Relaxed structures from a DFT study of these cases, among others:
- the reaction Sc(OCH3)* + F* + CH3OH(g) → Sc(OCH3)2* + HF(g) at a top Sc atom (originally bonded to 5 F) on ScF3(100) at its fivefold site
- the reaction Sc(OCH3)2* + F* → Sc vacancy + ScF(OCH3)2(g) at a top Sc atom (originally bonded to 5 F) on ScF3(100) at its fivefold site
- the reaction Sc* + 3 F* → Sc vacancy + ScF3(g) at a top Sc atom (originally bonded to 5 F) on ScF3(100) at its fivefold site
- the reaction Sc* + 3 F* + 2 CH3OH(g) → Sc vacancy + ScF(OCH3)2(g) + 2 HF(g) at a top Sc atom (originally bonded to 5 F) on ScF3(100) at its fivefold site
- the etch reaction ScF3(s) + 2 CH3OH(g) → ScF(OCH3)2(g) + 2 HF(g) of bulk ScF3 (Pm-3m)
- the reaction Sc(OCH3)* + F* + Si(CH3)3(OCH3)(g) → Sc(OCH3)2* + SiF(CH3)3(g) at a top Sc atom (originally bonded to 5 F) on ScF3(100) at its fivefold site
- the reaction Sc* + 3 F* + 2 Si(CH3)3(OCH3)(g) → Sc vacancy + ScF(OCH3)2(g) + 2 SiF(CH3)3(g) at a top Sc atom (originally bonded to 5 F) on ScF3(100) at its fivefold site
- a top Sc atom (originally bonded to 5 F) carrying 1 OCH3 (the surface has 1 F fewer) on ScF3(100) at its fivefold site

They can include metastable forms and reference structures, such as a clean host or a free molecule. Learned potentials proposed many of the starting structures, and made any amorphous part.

A slab (2 C, 88 F, 6 H, 2 O and 30 Sc atoms), relaxed in r2SCAN+rVV10 with the first 35 atoms held:
128
Lattice="12.7155 0 0 0 12.7155 0 0 0 32.5" pbc="T T F"
F 8.837 1.39 6.002
F 1.21 3.934 6.002
F 6.298 6.477 6
F 11.379 9.02 6.001
F 3.749 11.561 6.002
Sc 8.912 1.263 7.825
Sc 1.282 3.806 7.824
Sc 6.368 6.349 7.822
Sc 11.455 8.892 7.823
Sc 3.825 11.435 7.824
F 10.866 0.598 7.906
F 0.639 1.844 7.917
F 3.237 3.141 7.907
F 5.725 4.387 7.915
F 8.323 5.684 7.906
F 10.812 6.931 7.918
F 0.694 8.227 7.903
F 3.183 9.474 7.919
F 5.78 10.771 7.904
F 8.268 12.017 7.918
F 4.487 0.663 8.087
F 6.963 1.904 8.101
F 9.573 3.205 8.089
F 12.049 4.447 8.099
F 1.943 5.748 8.091
F 4.419 6.989 8.096
F 7.029 8.292 8.088
F 9.506 9.533 8.1
F 12.117 10.835 8.087
F 1.877 12.076 8.102
Sc 0.005 0.001 8.293
Sc 5.091 2.544 8.293
Sc 10.177 5.087 8.293
Sc 2.548 7.63 8.292
Sc 7.634 10.173 8.293
F 8.977 1.142 9.984
F 1.325 3.702 9.994
F 6.414 6.242 9.976
F 11.5 8.737 9.968
F 3.921 11.317 9.978
F 12.618 0.208 10.189
F 5.005 2.689 10.202
F 10.157 5.256 10.213
F 2.479 7.737 10.214
F 7.529 10.324 10.205
F 7.011 1.961 11.938
F 9.632 3.166 11.926
Sc 6.373 6.357 11.931
Sc 11.443 8.887 11.917
F 12.144 10.785 11.885
Sc 3.814 11.446 11.93
F 1.92 12.133 11.851
F 4.514 0.62 12.023
Sc 8.916 1.271 11.964
Sc 1.293 3.793 11.952
F 4.467 7.035 12.042
F 7.038 8.262 11.975
F 9.541 9.568 11.982
F 12.122 4.504 12.076
F 1.969 5.698 12.068
F 10.794 0.526 12.197
F 0.595 1.908 12.231
F 3.178 3.117 12.173
F 5.691 4.479 12.21
F 8.263 5.675 12.178
F 0.613 8.206 12.198
F 3.134 9.558 12.195
F 8.222 12.095 12.21
Sc 0.007 12.694 12.206
Sc 5.115 2.54 12.259
Sc 10.188 5.065 12.274
F 10.776 7.009 12.285
Sc 2.548 7.626 12.28
Sc 7.626 10.178 12.258
F 5.688 10.763 12.259
F 8.797 1.497 13.972
F 1.323 3.83 14.036
F 6.372 6.525 14
F 11.419 9.19 13.967
F 3.591 11.633 14.002
F 0.31 12.381 14.141
F 5.169 2.454 14.214
F 10.172 4.839 14.231
F 2.581 7.584 14.244
F 7.693 10.037 14.212
F 11.144 1.198 14.957
Sc 9.279 1.287 15.907
Sc 6.414 6.427 15.917
F 10.868 7.064 15.859
Sc 11.433 8.956 15.871
Sc 3.691 11.551 15.922
Sc 12.493 0.147 16.046
Sc 1.399 3.813 15.953
F 8.468 12.12 15.99
F 7.214 1.818 16.141
F 5.847 4.524 16.122
F 5.61 10.905 16.065
F 3.27 3.201 16.209
F 12.232 4.436 16.214
F 8.284 5.796 16.191
F 0.586 8.328 16.192
F 3.145 9.654 16.177
F 4.42 0.637 16.296
Sc 5.317 2.52 16.337
Sc 10.26 5.098 16.336
F 1.961 5.688 16.278
F 4.531 7.018 16.252
F 6.993 8.294 16.311
F 9.586 9.537 16.312
Sc 7.605 10.29 16.315
F 12.069 10.847 16.252
F 0.721 1.947 16.369
Sc 2.561 7.672 16.38
F 1.815 12.168 16.401
O 9.581 3.142 16.719
O 10.817 0.402 17.192
C 9.049 2.946 18.035
F 10.379 5.52 18.13
F 7.574 10.499 18.144
H 8.719 1.901 18.178
F 5.37 2.625 18.174
H 8.164 3.564 18.197
F 2.54 7.742 18.212
H 9.6 11.85 18.31
C 10.546 12.392 18.389
H 11.337 11.661 18.585
H 9.805 3.166 18.788
H 10.496 0.359 19.241

A slab (2 C, 88 F, 6 H, 2 O and 30 Sc atoms), relaxed in r2SCAN+rVV10 with the first 35 atoms held:
128
Lattice="12.7155 0 0 0 12.7155 0 0 0 32.5" pbc="T T F"
F 8.837 1.39 6.002
F 1.21 3.934 6.002
F 6.298 6.477 6
F 11.379 9.02 6.001
F 3.749 11.561 6.002
Sc 8.912 1.263 7.825
Sc 1.282 3.806 7.824
Sc 6.368 6.349 7.822
Sc 11.455 8.892 7.823
Sc 3.825 11.435 7.824
F 10.866 0.598 7.906
F 0.639 1.844 7.917
F 3.237 3.141 7.907
F 5.725 4.387 7.915
F 8.323 5.684 7.906
F 10.812 6.931 7.918
F 0.694 8.227 7.903
F 3.183 9.474 7.919
F 5.78 10.771 7.904
F 8.268 12.017 7.918
F 4.487 0.663 8.087
F 6.963 1.904 8.101
F 9.573 3.205 8.089
F 12.049 4.447 8.099
F 1.943 5.748 8.091
F 4.419 6.989 8.096
F 7.029 8.292 8.088
F 9.506 9.533 8.1
F 12.117 10.835 8.087
F 1.877 12.076 8.102
Sc 0.005 0.001 8.293
Sc 5.091 2.544 8.293
Sc 10.177 5.087 8.293
Sc 2.548 7.63 8.292
Sc 7.634 10.173 8.293
F 8.905 1.193 9.999
F 1.25 3.724 9.975
F 6.392 6.224 9.99
F 11.501 8.813 9.975
F 3.828 11.32 9.974
F 0.051 0.1 10.209
F 5.138 2.707 10.198
F 10.147 5.182 10.215
F 2.504 7.764 10.212
F 7.575 10.287 10.207
F 4.38 0.666 11.919
F 3.217 3.278 11.929
Sc 1.284 3.813 11.931
Sc 6.358 6.344 11.945
Sc 11.438 8.904 11.93
Sc 3.802 11.445 11.925
F 10.849 0.714 11.966
Sc 8.906 1.265 11.986
F 1.819 5.762 12.015
F 6.915 8.28 11.996
F 9.498 9.468 12.047
F 12.014 10.839 12.037
F 6.948 1.81 12.095
F 9.448 3.221 12.068
F 12.064 4.373 12.133
F 4.419 6.914 12.064
F 10.881 6.979 12.148
F 5.722 10.869 12.139
F 1.87 12.011 12.135
F 0.725 1.894 12.228
Sc 5.077 2.537 12.225
F 8.285 5.798 12.167
F 0.65 8.344 12.179
F 3.24 9.525 12.226
F 8.317 12.047 12.202
Sc 12.694 0.015 12.27
F 5.797 4.422 12.283
Sc 10.175 5.087 12.28
Sc 2.536 7.631 12.275
Sc 7.611 10.167 12.265
F 9.178 1.242 14.004
F 1.49 3.884 14.012
F 6.36 6.478 14.032
F 11.385 8.989 14.004
F 3.852 11.635 13.988
F 4.544 2.47 14.138
F 12.492 0.007 14.232
F 10.216 5.129 14.24
F 2.549 7.534 14.235
F 7.542 10.023 14.222
F 6.955 2.305 14.848
Sc 8.575 1.431 15.905
Sc 1.411 3.807 15.932
Sc 6.38 6.409 15.949
Sc 11.392 8.953 15.922
Sc 3.699 11.527 15.896
F 7.985 12.207 15.918
Sc 5.322 2.501 16.016
F 0.659 1.983 16.115
F 3.109 9.635 16.082
F 1.841 12.135 16.099
F 9.358 3.269 16.153
F 12.223 4.446 16.166
F 5.757 4.499 16.249
F 4.497 6.998 16.244
F 0.557 8.305 16.164
F 9.514 9.582 16.197
F 5.548 10.829 16.25
Sc 12.502 0.104 16.348
F 4.431 0.655 16.295
F 1.954 5.682 16.31
F 8.25 5.823 16.252
F 10.805 7.086 16.253
Sc 7.545 10.261 16.334
F 11.988 10.806 16.303
F 3.289 3.19 16.416
Sc 10.23 5.091 16.367
Sc 2.525 7.67 16.365
F 6.933 8.268 16.371
O 10.482 0.729 16.586
O 6.842 1.8 17.193
C 10.06 0.732 17.949
H 9.098 1.275 18.073
F 0.1 0.12 18.167
F 10.275 5.013 18.202
F 2.544 7.785 18.195
F 7.681 10.531 18.157
H 9.896 12.433 18.324
H 6.833 0.149 18.462
C 6.561 1.209 18.459
H 10.765 1.259 18.591
H 5.492 1.284 18.694
H 7.112 1.727 19.249

A slab (2 C, 88 F, 6 H, 2 O and 30 Sc atoms), relaxed in r2SCAN+rVV10 with the first 35 atoms held:
128
Lattice="12.7155 0 0 0 12.7155 0 0 0 32.5" pbc="T T F"
F 8.837 1.39 6.002
F 1.21 3.934 6.002
F 6.298 6.477 6
F 11.379 9.02 6.001
F 3.749 11.561 6.002
Sc 8.912 1.263 7.825
Sc 1.282 3.806 7.824
Sc 6.368 6.349 7.822
Sc 11.455 8.892 7.823
Sc 3.825 11.435 7.824
F 10.866 0.598 7.906
F 0.639 1.844 7.917
F 3.237 3.141 7.907
F 5.725 4.387 7.915
F 8.323 5.684 7.906
F 10.812 6.931 7.918
F 0.694 8.227 7.903
F 3.183 9.474 7.919
F 5.78 10.771 7.904
F 8.268 12.017 7.918
F 4.487 0.663 8.087
F 6.963 1.904 8.101
F 9.573 3.205 8.089
F 12.049 4.447 8.099
F 1.943 5.748 8.091
F 4.419 6.989 8.096
F 7.029 8.292 8.088
F 9.506 9.533 8.1
F 12.117 10.835 8.087
F 1.877 12.076 8.102
Sc 0.005 0.001 8.293
Sc 5.091 2.544 8.293
Sc 10.177 5.087 8.293
Sc 2.548 7.63 8.292
Sc 7.634 10.173 8.293
F 8.961 1.172 9.976
F 1.375 3.693 9.975
F 6.421 6.211 9.973
F 11.53 8.834 9.972
F 3.843 11.343 9.976
F 12.687 0.08 10.22
F 4.995 2.696 10.214
F 10.061 5.184 10.202
F 2.476 7.755 10.209
F 7.578 10.314 10.2
Sc 8.897 1.263 11.941
Sc 1.286 3.808 11.928
F 12.099 4.487 11.943
Sc 6.372 6.352 11.925
F 7.063 8.243 11.925
Sc 11.454 8.896 11.927
Sc 3.817 11.444 11.93
F 4.489 0.635 11.994
F 7.003 1.959 11.957
F 1.973 5.705 12.028
F 4.471 7.04 11.999
F 9.559 9.594 12.021
F 10.788 0.584 12.122
F 9.593 3.167 12.072
F 10.769 7.013 12.07
F 5.7 10.749 12.14
F 12.141 10.791 12.103
F 1.913 12.119 12.122
F 0.61 1.919 12.174
F 5.683 4.473 12.24
F 8.251 5.667 12.225
F 0.625 8.214 12.195
F 3.135 9.56 12.199
F 8.212 12.086 12.19
Sc 12.703 0.005 12.295
Sc 5.102 2.539 12.28
F 3.171 3.136 12.273
Sc 10.189 5.086 12.253
Sc 2.555 7.627 12.273
Sc 7.629 10.159 12.252
F 8.838 1.333 13.985
F 1.133 3.924 13.987
F 6.314 6.571 13.988
F 11.363 8.888 14
F 3.866 11.567 13.989
F 5.308 2.361 14.237
F 10.362 5.181 14.198
F 2.613 7.536 14.232
F 7.595 9.939 14.197
F 12.552 0.038 14.265
F 8.399 12.026 15.821
Sc 8.894 1.273 15.942
F 3.196 3.208 15.937
F 9.419 3.229 15.863
Sc 1.305 3.806 15.896
Sc 6.381 6.393 15.9
Sc 11.44 8.881 15.919
Sc 3.796 11.471 15.903
F 5.877 4.471 16.062
F 8.285 5.858 16.092
F 0.626 8.324 16.122
F 1.903 12.026 16.055
F 9.551 9.407 16.232
F 3.249 9.573 16.159
F 11.965 10.775 16.216
F 5.692 10.881 16.158
F 4.387 0.602 16.349
F 0.71 1.94 16.251
F 12.138 4.369 16.281
Sc 10.186 5.063 16.315
F 1.884 5.668 16.28
F 4.497 6.909 16.275
F 10.914 7.008 16.33
Sc 7.641 10.191 16.314
Sc 12.662 0.005 16.405
Sc 5.154 2.545 16.363
Sc 2.56 7.627 16.378
F 6.921 8.245 16.382
O 10.724 0.844 16.742
O 7.074 1.696 16.751
C 7.112 1.013 18.018
C 10.659 1.543 17.999
H 6.266 0.331 18.115
H 8.013 0.383 18.102
H 9.719 2.113 18.09
H 11.458 2.283 18.076
F 10.015 4.811 18.132
F 7.712 10.531 18.125
F 4.85 2.828 18.156
F 2.502 7.716 18.204
F 0.244 12.58 18.215
H 10.726 0.839 18.827
H 7.102 1.733 18.836

A slab (2 C, 88 F, 6 H, 2 O and 30 Sc atoms), relaxed in r2SCAN+rVV10 with the first 35 atoms held:
128
Lattice="12.7155 0 0 0 12.7155 0 0 0 32.5" pbc="T T F"
F 8.837 1.39 6.002
F 1.21 3.934 6.002
F 6.298 6.477 6
F 11.379 9.02 6.001
F 3.749 11.561 6.002
Sc 8.912 1.263 7.825
Sc 1.282 3.806 7.824
Sc 6.368 6.349 7.822
Sc 11.455 8.892 7.823
Sc 3.825 11.435 7.824
F 10.866 0.598 7.906
F 0.639 1.844 7.917
F 3.237 3.141 7.907
F 5.725 4.387 7.915
F 8.323 5.684 7.906
F 10.812 6.931 7.918
F 0.694 8.227 7.903
F 3.183 9.474 7.919
F 5.78 10.771 7.904
F 8.268 12.017 7.918
F 4.487 0.663 8.087
F 6.963 1.904 8.101
F 9.573 3.205 8.089
F 12.049 4.447 8.099
F 1.943 5.748 8.091
F 4.419 6.989 8.096
F 7.029 8.292 8.088
F 9.506 9.533 8.1
F 12.117 10.835 8.087
F 1.877 12.076 8.102
Sc 0.005 0.001 8.293
Sc 5.091 2.544 8.293
Sc 10.177 5.087 8.293
Sc 2.548 7.63 8.292
Sc 7.634 10.173 8.293
F 8.961 1.171 9.976
F 1.374 3.697 9.976
F 6.423 6.212 9.973
F 11.53 8.835 9.973
F 3.844 11.343 9.976
F 12.688 0.078 10.22
F 5 2.695 10.214
F 10.066 5.185 10.202
F 2.478 7.753 10.21
F 7.582 10.314 10.2
Sc 8.897 1.262 11.941
Sc 1.285 3.806 11.929
F 12.069 4.395 11.95
Sc 6.37 6.35 11.925
F 6.968 8.273 11.925
Sc 11.453 8.894 11.928
Sc 3.816 11.443 11.931
F 4.399 0.662 12.001
F 6.972 1.867 11.957
F 1.881 5.733 12.031
F 4.439 6.949 12.004
F 9.528 9.5 12.02
F 10.819 0.679 12.12
F 9.504 3.195 12.07
F 10.862 6.979 12.07
F 5.731 10.844 12.142
F 12.05 10.819 12.102
F 1.883 12.032 12.124
F 0.7 1.887 12.174
F 5.766 4.442 12.238
F 8.279 5.753 12.218
F 0.654 8.304 12.198
F 3.225 9.528 12.196
F 8.305 12.054 12.192
Sc 12.703 0.004 12.295
Sc 5.101 2.536 12.281
F 3.198 3.22 12.271
Sc 10.189 5.084 12.254
Sc 2.554 7.625 12.275
Sc 7.628 10.157 12.253
F 8.837 1.328 13.984
F 1.129 3.913 13.988
F 6.312 6.562 13.989
F 11.359 8.88 14.001
F 3.858 11.56 13.99
F 5.301 2.358 14.239
F 10.352 5.178 14.2
F 2.606 7.536 14.234
F 7.589 9.937 14.197
F 12.548 0.039 14.266
F 8.399 12.021 15.821
Sc 8.891 1.269 15.942
F 3.192 3.206 15.94
F 9.413 3.225 15.865
Sc 1.3 3.802 15.898
Sc 6.376 6.388 15.901
Sc 11.434 8.877 15.92
Sc 3.79 11.467 15.904
F 5.874 4.465 16.064
F 8.28 5.857 16.1
F 0.62 8.323 16.128
F 1.897 12.021 16.052
F 9.545 9.401 16.234
F 3.244 9.569 16.165
F 11.957 10.773 16.211
F 5.688 10.88 16.154
F 4.381 0.599 16.348
F 0.708 1.936 16.258
F 12.133 4.364 16.278
Sc 10.181 5.059 16.318
F 1.877 5.665 16.276
F 4.491 6.903 16.272
F 10.91 7.003 16.332
Sc 7.635 10.188 16.314
Sc 12.657 0.001 16.406
Sc 5.148 2.541 16.364
Sc 2.554 7.623 16.38
F 6.912 8.244 16.379
O 10.72 0.845 16.747
O 7.07 1.69 16.748
C 7.115 1.015 18.019
C 10.666 1.541 18.007
H 6.283 0.315 18.116
H 8.028 0.404 18.111
H 9.738 2.129 18.097
H 11.48 2.263 18.087
F 10.015 4.802 18.135
F 7.699 10.524 18.125
F 4.849 2.822 18.158
F 2.501 7.702 18.207
F 0.243 12.566 18.214
H 10.719 0.832 18.833
H 7.085 1.739 18.833

A molecule (2 C, 1 F, 6 H, 2 O and 1 Sc atoms), relaxed in r2SCAN+rVV10:
12
pbc="F F F"
Sc 1.18 -0.226 -0.13
F 3.002 -0.564 -0.358
O -0.062 -1.513 -0.664
C -1.044 -2.424 -1.048
H -0.96 -3.35 -0.469
H -2.048 -2.013 -0.891
H -0.942 -2.68 -2.108
O 0.636 1.4 0.609
C 0.158 2.592 1.151
H 0.601 2.775 2.136
H -0.932 2.564 1.265
H 0.412 3.439 0.506
